Relaxed structures: amorphous Zn74W20In6 oxide

A learned potential made each cell by melting and quenching, and DFT then relaxed it at 0 K.

A cell of the glass, with its volume free (In2O57W8Zn30), relaxed in r2SCAN+rVV10:
97
Lattice="10.9559 0 0 0 10.9559 0 0 0 10.9559" pbc="T T T"
O 5.131 10.768 0.128
O 2.542 8.421 0.304
W 4.351 1.422 0.393
O 8.211 7.014 0.433
O 0.696 10.588 0.503
Zn 4.319 8.985 0.621
O 1.474 3.033 0.671
Zn 6.149 6.938 0.852
Zn 7.047 10.391 1.12
O 5.923 5.078 1.216
O 8.882 9.463 1.246
O 1.17 5.451 1.347
O 3.018 1.108 1.538
O 9.67 1.308 1.454
O 5.468 2.2 1.612
Zn 1.715 7.359 1.62
W 10.231 10.624 1.64
O 5.856 8.645 1.713
Zn 7.589 4.146 1.77
W 9.106 7.316 2.025
O 10.801 7.922 1.958
O 9.19 5.542 2.392
Zn 4.76 4.312 2.495
Zn 1.945 2.417 2.555
O 6.858 10.836 2.988
O 8.097 3.04 3.166
O 2.639 6.802 3.194
O 3.156 3.772 3.336
O 8.116 7.947 3.339
O 10.701 10.472 3.336
Zn 1.663 5.11 3.389
Zn 9.777 3.961 3.512
In 6.464 1.753 3.621
O 0.583 3.329 3.592
In 6.1 9.057 3.741
O 5.683 3.766 4.132
O 1.901 1.047 4.274
O 3.967 9.52 4.284
Zn 2.402 8.109 4.389
O 0.089 5.968 4.49
O 5.575 7.14 4.483
O 4.618 1.107 4.776
Zn 7.453 3.948 4.967
W 3.166 0.058 5.084
Zn 3.97 3.478 5.142
Zn 10.914 10.408 5.221
Zn 0.547 2.489 5.298
O 9.353 4.022 5.476
O 1.675 9.452 5.465
O 7.184 1.957 5.662
O 3.644 5.429 5.728
O 6.848 9.497 5.688
W 5.202 6.225 5.962
O 9.685 9.028 5.959
W 10.873 5.583 6.231
O 10.616 1.082 6.276
O 6.606 5.15 6.372
Zn 8.9 2.126 6.477
Zn 5.637 1.574 6.707
O 0.704 3.966 6.686
O 2.954 0.319 6.817
W 8.189 9.409 6.838
O 4.279 2.899 6.939
O 1.1 6.758 6.906
O 9.406 6.104 7.118
Zn 1.334 8.646 7.287
O 5.009 7.31 7.355
O 8.439 0.056 7.653
Zn 8.067 4.764 7.663
O 5.53 0.09 7.92
O 7.8 8.258 8.128
Zn 10.469 0.267 8.165
O 8.872 3.112 8.167
Zn 10.801 3.233 8.405
Zn 3.37 2.772 8.547
Zn 3.791 10.518 8.47
O 2.831 8.884 8.576
O 0.175 9.523 8.557
Zn 6.362 7.238 8.858
Zn 6.839 0.266 9.132
O 1.684 3.434 9.159
O 7.075 5.479 9.206
O 10.597 1.582 9.541
Zn 3.395 7.341 9.539
O 3.081 0.982 9.783
O 10.656 5.078 9.959
Zn 1.388 9.371 10.015
O 4.726 2.881 10.15
O 2.709 5.659 10.086
Zn 6.191 4.117 10.325
Zn 8.769 5.412 10.271
O 5.169 7.648 10.259
Zn 1.297 1.418 10.487
Zn 8.928 2.044 10.468
O 7.73 0.544 10.639
W 1.335 4.646 10.656
O 8.082 3.695 10.942

A cell of the glass, with its volume free (In2O56W8Zn29), relaxed in r2SCAN+rVV10:
95
Lattice="10.825 0 0 0 10.825 0 0 0 10.825" pbc="T T T"
Zn 0.622 1.083 0.248
W 4.148 8.806 0.153
Zn 9.109 3.266 0.266
O 4.236 10.822 0.344
O 6.126 5.241 0.449
O 1.834 4.852 0.62
W 9.763 9.164 0.681
O 9.889 4.909 0.89
W 0.397 6.065 0.98
O 8.473 10.261 1.285
O 9.932 7.545 1.54
O 3.707 2.499 1.718
Zn 5.69 2.615 1.892
O 3.664 8.855 1.918
O 8.173 2.81 1.991
O 0.335 1.687 2.066
Zn 2.87 4.186 2.19
Zn 3.971 0.418 2.256
Zn 5.913 5.657 2.322
Zn 7.853 0.707 2.636
O 1.157 6.398 2.629
O 10.739 9.801 2.581
O 5.924 0.868 2.794
O 4.095 5.71 2.798
Zn 2.986 7.253 2.794
O 7.739 5.76 3.115
O 2.323 0.287 3.304
O 6.046 3.855 3.301
W 0.554 0.564 3.434
W 8.191 4.041 3.403
O 9.936 4.264 3.639
Zn 9.554 9.216 3.941
O 9.23 0.54 3.991
O 2.342 4.038 4.047
Zn 0.801 5.145 4.217
Zn 4.364 4.243 4.394
O 2.68 7.908 4.581
Zn 5.508 1.05 4.709
O 4.678 10.04 4.764
O 0.517 1.613 4.956
O 7.867 3.295 5.052
O 8.509 8.269 5.096
O 0.419 9.803 5.093
Zn 2.191 2.514 5.243
O 4.164 2.258 5.373
Zn 8.93 1.597 5.65
Zn 9.384 6.734 5.718
W 3.644 8.917 5.657
O 0.243 5.987 5.791
O 7.041 0.635 5.896
O 4.876 4.787 6.19
Zn 7.667 9.638 6.18
Zn 6.748 4.233 6.375
O 4.713 7.831 6.565
O 8.15 5.588 6.804
O 2.521 9.746 6.799
W 0.302 10.014 6.882
O 2.067 3.379 7.072
O 9.411 10.531 7.085
O 9.447 2.469 7.344
Zn 1.19 5.293 7.274
In 4.12 3.046 7.402
Zn 4.31 6.153 7.412
Zn 6.261 1.111 7.553
Zn 7.13 6.924 7.66
O 0.312 8.444 7.709
O 6.999 8.715 7.679
O 1.018 0.574 7.82
O 6.255 3.124 7.947
Zn 9.165 4.388 7.946
O 2.587 6.297 8.217
O 4.443 1.113 8.346
In 0.599 2.615 8.455
O 5.879 5.775 8.64
Zn 8.789 1.254 8.708
O 0.071 4.606 8.706
Zn 2.796 0.207 8.793
Zn 1.731 7.908 8.917
O 7.18 0.409 9.186
Zn 7.279 9.306 9.435
O 4.139 3.985 9.463
O 2.993 9.242 9.534
O 8.024 4.153 9.622
W 6.206 4.301 9.769
O 1.989 1.741 9.884
Zn 2.979 5.483 9.964
O 8.965 8.597 10.02
Zn 5.547 0.87 10.11
O 9.992 1.93 10.07
O 0.768 7.114 10.413
Zn 3.448 2.599 10.683
O 5.903 8.75 10.678
O 5.973 2.653 10.751
O 3.749 7.06 10.779
O 0.362 10.01 10.804

A cell of the glass, with its volume free (In4O60W8Zn30), relaxed in r2SCAN+rVV10:
102
Lattice="10.9774 0 0 0 10.9774 0 0 0 10.9774" pbc="T T T"
O 9.584 4.383 0.012
O 7.945 0.019 0.355
Zn 6.156 0.855 0.472
W 9.646 0.994 0.542
O 0.187 2.094 0.53
O 4.983 10.259 0.492
O 1.626 5.352 0.581
O 4.694 4.589 0.719
O 10.52 10.412 0.809
O 2.448 0.273 1.018
O 2.468 2.904 1.15
Zn 6.363 5.524 1.086
O 0.299 7.922 1.234
W 9.52 8.261 1.352
Zn 9.228 4.598 1.892
O 5.303 1.802 2.048
O 8.877 1.897 1.968
O 8.887 6.682 1.959
Zn 4.135 3.382 2.184
Zn 3.988 0.264 2.347
O 3.164 7.209 2.325
Zn 7.051 2.51 2.495
O 7.385 4.486 2.487
Zn 1.905 5.643 2.465
O 6.027 6.96 2.459
Zn 1.171 2.791 2.654
O 9.006 9.325 2.688
O 4.756 9.576 3.016
O 10.846 4.358 3.084
W 4.585 7.833 3.146
O 2.724 4.089 3.335
O 0.203 1.358 3.429
Zn 7.48 6.285 3.725
O 3.281 1.023 3.974
Zn 9.392 1.596 4.079
O 0.996 6.536 4.056
O 1.766 9.409 4.196
O 7.451 1.946 4.409
Zn 8.621 9.295 4.582
In 1.469 0.584 4.806
O 9.216 5.979 4.844
W 10.508 4.773 4.926
O 4.365 7.507 4.9
Zn 6.762 3.565 5.023
O 7.3 8.027 4.98
Zn 3.033 3.539 5.122
W 1.053 8.037 5.055
O 9.095 0.036 5.329
O 6.64 5.377 5.33
Zn 4.554 1.061 5.387
O 9.662 3.303 5.37
O 4.981 2.955 5.484
O 10.377 8.524 5.462
O 1.55 2.482 5.874
Zn 7.37 0.701 6.004
O 5.666 10.598 6.043
Zn 4.908 5.915 6.057
Zn 5.774 8.725 6.144
O 0.495 5.237 6.366
Zn 7.669 6.724 6.447
O 3.404 4.884 6.488
O 1.889 7.811 6.636
Zn 10.184 10.391 6.793
O 1.076 10.811 6.793
O 5.809 7.167 7.296
O 3.868 1.492 7.437
Zn 4.517 3.371 7.376
Zn 2.033 5.823 7.424
In 1.803 1.745 7.764
O 7.143 0.984 7.934
O 9.012 9.441 7.876
Zn 5.181 0.166 7.98
Zn 1.882 9.404 7.986
O 8.612 6.573 8.077
O 8.802 3.904 8.385
O 3.673 9.612 8.569
Zn 9.889 8.038 8.824
O 4.958 4.442 8.88
Zn 7.966 2.309 9.026
Zn 5.617 6.274 8.963
O 2.707 6.279 9.106
O 6.012 9.74 9.127
O 0.648 8.779 9.329
In 7.957 10.363 9.322
W 8.901 5.322 9.45
O 1.597 0.56 9.527
O 1.901 3.151 9.52
O 10.578 6.195 9.541
O 9.508 1.17 9.678
W 4.497 9.084 10.179
O 4.207 1.708 10.287
Zn 5.549 3.407 10.349
Zn 3.289 4.879 10.293
O 7.291 5.639 10.284
In 1.384 7.116 10.456
O 5.193 7.452 10.456
O 7.049 2.432 10.713
O 8.823 8.438 10.668
W 2.503 1.66 10.789
Zn 0.505 3.964 10.759
O 2.822 8.735 10.917
Zn 1.231 9.969 10.88

A cell of the glass, with its volume free (In2O57W8Zn30), relaxed in r2SCAN+rVV10:
97
Lattice="10.7655 0 0 0 10.7655 0 0 0 10.7655" pbc="T T T"
W 5.487 6.921 0.007
O 7.332 6.94 0.321
Zn 4.127 2.241 0.606
O 8.56 4.13 0.578
Zn 2.162 10.426 0.601
O 5.306 5.167 0.651
O 2.27 6.406 0.885
O 8.362 9.681 0.888
O 6.092 2.018 1.048
W 7.526 0.617 1.127
Zn 6.707 3.824 1.057
O 5.909 10.345 1.147
Zn 10.624 3.878 1.155
O 1.263 8.783 1.157
Zn 8.666 5.918 1.253
O 4.758 7.841 1.26
Zn 3.3 4.869 1.367
O 3.256 0.824 1.639
O 10.593 5.872 1.606
W 1.058 7.236 2.07
O 0.415 2.605 2.424
Zn 8.465 8.53 2.421
Zn 4.894 0.439 2.587
O 3.523 3.453 2.595
O 8.267 1.144 2.656
Zn 2.173 1.98 2.888
O 7.067 4.225 2.941
O 7.88 6.708 2.915
O 10.29 8.035 2.995
O 2.083 6.942 3.505
Zn 9.793 2.143 3.575
O 7.31 9.424 3.722
W 6.919 5.614 4.075
O 2.401 0.456 4.2
O 5.599 1.02 4.207
O 5.384 6.546 4.167
Zn 4.249 3.817 4.259
Zn 6.903 2.34 4.846
Zn 10.44 7.607 4.812
Zn 3.551 6.922 4.864
O 8.774 2.968 4.994
O 5.955 4.117 5.145
O 1.179 8.924 5.051
O 10.726 0.837 5.166
O 3.186 2.579 5.464
O 8.08 5.818 5.47
W 7.512 9.596 5.472
Zn 4.287 0.902 5.566
O 0.655 3.882 5.564
W 1.425 10.563 5.605
O 3.345 5.066 5.664
Zn 9.688 4.739 5.939
O 8.961 8.626 5.905
O 7.917 0.479 6.079
Zn 9.595 1.881 6.341
O 0.068 6.67 6.375
O 6.127 9.022 6.395
W 2.135 3.659 6.531
O 3.509 7.732 6.591
O 3.02 0.005 6.679
O 5.745 1.792 6.745
Zn 5.106 4.939 6.701
Zn 1.938 6.869 7.129
O 0.674 10.139 7.417
O 1.658 2.361 7.698
Zn 5.091 7.809 7.672
O 9.249 4.577 7.836
Zn 7.886 5.973 7.818
O 6.063 6.126 7.752
In 10.26 8.319 7.769
O 4.228 3.606 7.898
O 1.916 4.997 7.887
Zn 7.878 0.349 8.195
O 9.364 1.664 8.162
W 5.401 2.162 8.454
Zn 2.547 0.078 8.561
O 9.047 9.728 8.818
Zn 10.736 5.602 8.922
O 9.068 7.014 8.929
O 1.03 7.325 8.886
O 6.2 0.48 9.006
Zn 10.466 0.285 9.057
O 6.67 3.222 9.161
Zn 3.407 4.843 9.21
O 3.97 1.469 9.409
In 8.88 3.26 9.437
O 4.043 6.622 9.54
O 5.991 8.348 9.46
Zn 1.553 2.642 9.714
Zn 8.07 8.444 9.934
O 3.237 9.544 9.896
O 1.229 0.752 10.026
O 0.112 3.913 10.003
Zn 2.466 7.772 10.052
Zn 5.099 10.006 10.146
O 8.466 1.38 10.588
O 2.967 3.635 10.631

A cell of the glass, with its volume free (In2O57W8Zn30), relaxed in r2SCAN+rVV10:
97
Lattice="10.9757 0 0 0 10.9757 0 0 0 10.9757" pbc="T T T"
Zn 7.576 1.434 0.069
O 9.194 7.856 0.052
Zn 2.579 3.626 0.277
O 4.277 6.967 0.323
O 0.073 10.246 0.369
Zn 5.978 3.888 0.622
Zn 8.607 6.053 0.559
O 1.388 7.324 0.559
Zn 8.289 9.508 0.707
O 2.432 1.867 0.937
Zn 10.833 8.387 0.914
O 3.497 9.881 0.989
O 6.926 5.559 1.142
O 6.045 1.187 1.216
Zn 5.966 7.215 1.264
Zn 5.306 10.464 1.324
O 10.362 5.336 1.418
W 2.854 6.75 1.38
O 6.613 9.002 1.444
O 8.708 1.942 1.731
O 2.763 4.998 1.763
Zn 1.496 1.897 2.491
O 5.44 3.774 2.454
O 9.174 10.286 2.463
O 3.014 7.618 2.931
O 10.292 7.725 2.866
Zn 3.213 9.67 2.854
Zn 5.92 1.888 2.98
Zn 6.6 5.185 3.133
W 10.24 5.902 3.107
W 9.142 0.985 3.173
O 5.876 7.004 3.344
O 10.827 1.71 3.431
O 8.67 5.021 3.442
Zn 3.804 3.682 3.461
Zn 6.366 8.912 3.48
O 4.99 10.304 3.523
O 0.697 5.218 3.845
O 2.16 2.898 3.933
O 7.487 1.272 4.016
Zn 9.618 9.12 4.228
O 2.182 10.13 4.403
O 4.835 2.184 4.572
O 7.744 9.023 4.796
Zn 4.757 6.837 4.882
O 9.445 0.222 5.028
Zn 4.39 0.373 5.026
O 4.05 5.047 4.992
O 6.863 4.525 5.091
Zn 2.19 5.367 5.211
In 0.675 2.769 5.341
O 9.561 6.33 5.318
O 9.555 3.3 5.419
Zn 7.557 0.006 5.558
W 8.583 4.769 5.631
O 0.006 9.038 5.625
O 3.93 8.413 5.674
Zn 5.214 3.595 5.805
O 1.613 7.122 5.754
W 2.173 8.864 5.76
Zn 10.742 10.799 6.412
O 1.245 4.363 6.532
Zn 7.425 8.296 6.527
O 0.848 1.311 6.694
O 5.963 6.942 6.689
Zn 10.564 7.473 6.704
O 4.154 0.452 6.877
O 2.029 9.623 7.338
O 7.011 10.291 7.258
O 8.309 4.867 7.363
Zn 2.426 0.823 7.576
O 5.708 3.3 7.65
O 8.754 8.114 7.879
Zn 5.217 10.415 8.037
O 3.574 6.128 8.202
O 3.117 2.713 8.344
In 1.601 5.277 8.298
O 0.248 6.792 8.335
W 5.165 6.934 8.322
O 10.221 10.684 8.362
Zn 8.372 9.894 8.627
O 5.123 8.636 8.86
W 4.736 2.615 9.033
Zn 7.518 4.375 9.057
Zn 9.544 6.933 9.212
O 6.281 5.999 9.323
O 1.619 0.506 9.478
O 4.75 0.849 9.562
W 10.841 0.37 9.938
O 9.106 5.106 9.924
O 6.766 2.917 10.036
O 1.333 4.448 10.122
O 10.359 2.046 10.342
O 8.559 10.868 10.326
O 4.362 3.773 10.405
Zn 10.529 3.994 10.468
Zn 3.037 0.367 10.88

A cell of the glass, with its volume free (In2O61W9Zn31), relaxed in r2SCAN+rVV10:
103
Lattice="11.0575 0 0 0 11.0575 0 0 0 11.0575" pbc="T T T"
Zn 5.563 2.071 0.362
O 1.967 8.365 0.444
Zn 3.277 4.041 0.743
O 4.031 10.736 0.716
O 8.424 3.148 1.142
Zn 10.279 0.569 1.215
O 1.428 3.641 1.205
Zn 5.907 10.394 1.184
O 4.31 7.9 1.361
O 8.806 10.366 1.369
O 0.878 6.401 1.696
W 2.872 6.926 1.754
Zn 10.226 7.372 1.838
O 1.016 0.379 1.954
O 6.002 1.272 2.037
O 8.776 6.107 2.131
O 3.656 5.281 2.254
Zn 7.671 2.082 2.473
Zn 0.78 4.589 2.747
O 9.226 0.987 3.073
O 6.704 10.011 3.104
O 9.582 8.676 3.241
W 8.518 10.195 3.239
O 2.623 7.441 3.447
W 1.519 0.538 3.642
W 8.151 5.319 3.606
O 6.484 5.928 3.561
Zn 5.253 0.466 3.682
O 10.085 4.34 3.654
O 3.297 0.61 3.769
O 7.599 3.552 3.754
Zn 4.717 5.103 3.779
O 0.802 2.079 4.277
Zn 9.847 2.504 4.314
O 1.686 5.062 4.478
O 0.797 10.266 4.552
O 8.753 10.453 5.008
O 5.133 3.744 5.065
O 0.477 7.285 5.114
Zn 10.671 5.565 5.17
O 8.699 6.087 5.203
Zn 10.558 8.939 5.15
O 4.086 6.236 5.263
O 5.527 1.054 5.475
W 2.32 6.846 5.484
Zn 6.874 2.658 5.588
Zn 1.345 3.574 5.643
O 8.775 2.19 5.826
Zn 4.042 2.389 5.839
O 2.728 8.488 6.023
O 6.624 6.98 6.541
O 10.855 4.266 6.604
In 5.438 5.256 6.571
O 9.312 8.46 6.575
Zn 8.993 0.443 6.715
O 2.425 2.596 6.78
O 3.441 0.013 7.08
O 7.1 4.03 7.079
O 2.105 6.064 7.091
O 10.915 0.422 7.205
Zn 9.073 3.649 7.155
W 8.299 7.137 7.178
W 5.31 0.367 7.448
Zn 1.716 0.855 7.373
O 5.546 9.579 7.367
O 7.13 0.701 7.474
Zn 3.416 9.139 7.679
O 4.857 2.285 7.77
O 9.342 5.854 7.909
Zn 0.596 5.205 8.115
O 4.627 4.874 8.459
Zn 3.233 3.308 8.582
O 9.281 2.658 8.837
Zn 6.215 3.478 8.753
O 1.64 9.174 8.81
O 7.79 7.73 8.85
Zn 6.123 8.762 9.068
In 10.577 0.646 9.216
O 4.228 8.137 9.245
O 8.842 10.594 9.158
O 5.096 0.288 9.302
O 1.591 4.075 9.354
Zn 3.777 6.271 9.381
O 1.715 1.155 9.454
O 0.572 6.792 9.468
Zn 7.246 0.456 9.568
O 7.67 4.806 9.977
Zn 9.008 6.339 10.008
O 7.013 2.297 10.164
W 0.734 8.506 10.175
Zn 3.362 0.764 10.343
W 8.825 3.444 10.475
Zn 1.079 2.633 10.634
O 3.977 2.727 10.656
O 10.135 4.724 10.658
Zn 8.685 9.372 10.671
O 6.731 9.658 10.695
O 11.006 10.091 10.669
O 10.305 1.904 10.933
Zn 0.961 5.305 10.92
Zn 3.921 9.1 10.874
O 2.926 5.911 11.045
O 9.879 7.835 10.958
